Relaxed structures: I4/mmm WSi2(001) on P63/mmc MoS2(0001)

5 cells of WSi2(001) on 6 of MoS2(0001), with [100] along [11-20]; the film is strained by +3.0% and −0.9% in the plane and −0.3% along its normal. The learned potential PET-MAD placed the film on the substrate, for up to three pairs of terminations. DFT then relaxed up to 6 Å on each side of the interface, with the rest of the substrate held and the rest of the film rigid, and the same atoms of each slab alone.

The interface (24 Mo, 48 S, 30 Si and 15 W atoms), relaxed in r2SCAN+rVV10:
117
Lattice="3.1748 0 0 0 16.4966 0 0 0 48" pbc="T T F"
S 1.586 0.918 6.892
S 3.174 3.667 6.892
S 1.586 6.417 6.892
S 3.174 9.166 6.892
S 1.586 11.916 6.892
S 3.174 14.665 6.892
Mo 3.173 1.833 8.447
Mo 1.585 4.583 8.447
Mo 3.173 7.332 8.447
Mo 1.585 10.082 8.447
Mo 3.173 12.831 8.447
Mo 1.585 15.58 8.447
S 1.585 0.918 10.003
S 3.173 3.668 10.003
S 1.585 6.417 10.003
S 3.173 9.167 10.003
S 1.585 11.916 10.003
S 3.173 14.665 10.003
S 0 1.833 13.053
S 1.587 4.582 13.053
S 0 7.332 13.053
S 1.587 10.081 13.053
S 0 12.831 13.053
S 1.587 15.58 13.053
Mo 1.587 0.916 14.608
Mo 0 3.666 14.608
Mo 1.587 6.415 14.608
Mo 0 9.165 14.608
Mo 1.587 11.914 14.608
Mo 0 14.664 14.608
S 0 1.833 16.164
S 1.587 4.582 16.164
S 0 7.332 16.164
S 1.587 10.081 16.164
S 0 12.831 16.164
S 1.587 15.58 16.164
S 1.587 0.916 19.254
S 0 3.666 19.254
S 1.587 6.415 19.254
S 0 9.165 19.254
S 1.587 11.914 19.254
S 0 14.664 19.254
Mo 0 1.833 20.81
Mo 1.587 4.582 20.81
Mo 0 7.332 20.81
Mo 1.587 10.081 20.81
Mo 0 12.831 20.81
Mo 1.587 15.58 20.81
S 1.587 0.916 22.365
S 0 3.666 22.365
S 1.587 6.415 22.365
S 0 9.165 22.365
S 1.587 11.914 22.365
S 0 14.664 22.365
S 0.003 1.798 25.321
S 1.59 4.599 25.314
S 0.003 7.334 25.417
S 1.59 15.526 25.396
S 1.59 10.078 25.465
S 0.003 12.782 25.489
Mo 0.003 3.647 26.843
Mo 1.59 0.907 26.894
Mo 1.59 6.373 26.944
Mo 0.003 9.144 27.003
Mo 0.003 14.661 26.983
Mo 1.59 11.887 27.052
S 1.59 4.5 28.43
S 0.003 1.842 28.452
S 0.003 7.241 28.544
S 1.59 15.634 28.508
S 1.59 10.036 28.598
S 0.003 12.855 28.618
Si 0 0.229 31.03
Si 0.001 3.444 31.042
Si 0 6.855 31.052
Si 0 10.111 31.052
Si 0 13.334 31.06
W 1.588 1.839 32.307
W 1.587 5.174 32.255
W 1.588 8.443 32.3
W 1.588 11.752 32.3
W 1.587 15.006 32.273
Si 0 0.185 33.546
Si 0 3.494 33.545
Si 0 6.8 33.564
Si 0 10.092 33.562
Si 0 13.388 33.573
Si 1.588 1.842 34.849
Si 1.588 5.144 34.841
Si 1.588 15.041 34.846
Si 1.588 8.442 34.855
Si 1.588 11.745 34.858
W 0 0.195 36.147
W 0 3.494 36.147
W 0 6.793 36.147
W 0 10.093 36.147
W 0 13.392 36.147
Si 1.589 1.844 37.426
Si 1.589 5.143 37.426
Si 1.589 8.442 37.426
Si 1.589 11.742 37.426
Si 1.589 15.041 37.426
Si 0.005 0.192 38.725
Si 0.005 3.491 38.725
Si 0.005 6.791 38.725
Si 0.005 10.09 38.725
Si 0.005 13.389 38.725
W 1.591 1.842 39.977
W 1.591 5.142 39.977
W 1.591 8.441 39.977
W 1.591 11.74 39.977
W 1.591 15.04 39.977
Si 0.007 0.191 41.231
Si 0.007 3.49 41.231
Si 0.007 6.79 41.231
Si 0.007 10.089 41.231
Si 0.007 13.388 41.231

The strained slab of I4/mmm WSi2(001) alone (30 Si and 15 W atoms), relaxed in r2SCAN+rVV10:
45
Lattice="3.1748 0 0 0 16.4966 0 0 0 24" pbc="T T F"
Si 3.173 0.176 6.926
Si 3.173 3.476 6.926
Si 3.173 6.775 6.926
Si 3.173 10.074 6.926
Si 3.173 13.373 6.926
W 1.585 1.826 8.139
W 1.585 5.125 8.139
W 1.585 8.425 8.139
W 1.585 11.724 8.139
W 1.585 15.023 8.139
Si 3.173 0.176 9.414
Si 3.173 3.476 9.414
Si 3.173 6.775 9.414
Si 3.173 10.074 9.414
Si 3.173 13.373 9.414
Si 1.585 1.827 10.707
Si 1.585 5.126 10.706
Si 1.585 8.425 10.706
Si 1.585 11.725 10.706
Si 1.585 15.024 10.706
W 3.172 0.177 12
W 3.172 3.477 12
W 3.172 6.776 12
W 3.172 10.075 12
W 3.172 13.374 12
Si 1.586 1.826 13.28
Si 1.586 5.125 13.28
Si 1.586 8.425 13.28
Si 1.586 11.724 13.28
Si 1.586 15.024 13.28
Si 0.002 0.175 14.579
Si 0.002 3.474 14.579
Si 0.002 6.773 14.579
Si 0.002 10.073 14.579
Si 0.002 13.372 14.579
W 1.588 1.825 15.831
W 1.588 5.124 15.831
W 1.588 8.423 15.831
W 1.588 11.723 15.831
W 1.588 15.022 15.831
Si 0.004 0.173 17.084
Si 0.004 3.473 17.084
Si 0.004 6.772 17.084
Si 0.004 10.071 17.084
Si 0.004 13.371 17.084
